Relaxed structures: Im-3m Fe(100) on Fm-3m Ag(100)

1 cell of Fe(100) on 1 of Ag(100), with [010] along [011]; the film is strained by +1.1% and +1.1% in the plane and −1.2% along its normal. The learned potential PET-MAD placed the film on the substrate, for up to three pairs of terminations. DFT then relaxed up to 6 Å on each side of the interface, with the rest of the substrate held and the rest of the film rigid, and the same atoms of each slab alone.

The interface (Ag6Fe9), relaxed in r2SCAN+rVV10:
15
Lattice="2.8869 0 0 0 2.8869 0 0 0 38.4" pbc="T T F"
Ag 1.441 1.445 7.553
Ag 2.885 0 9.56
Ag 1.444 1.445 11.606
Ag 0.005 0.002 13.652
Ag 1.45 1.446 15.695
Ag 0.008 0.002 17.733
Fe 1.452 1.446 19.59
Fe 0.008 0.002 20.945
Fe 1.452 1.445 22.361
Fe 0.008 0.002 23.779
Fe 1.452 1.445 25.181
Fe 0.008 0.002 26.591
Fe 1.452 1.445 28
Fe 0.008 0.002 29.41
Fe 1.452 1.445 30.82

The strained slab of Im-3m Fe(100) alone (Fe9), relaxed in r2SCAN+rVV10:
9
Lattice="2.8869 0 0 0 2.8869 0 0 0 25.6" pbc="T T F"
Fe 1.452 1.445 7.209
Fe 0.008 0.002 8.534
Fe 1.452 1.445 9.977
Fe 0.008 0.002 11.388
Fe 1.452 1.445 12.8
Fe 0.008 0.002 14.21
Fe 1.452 1.445 15.62
Fe 0.008 0.002 17.03
Fe 1.452 1.445 18.44
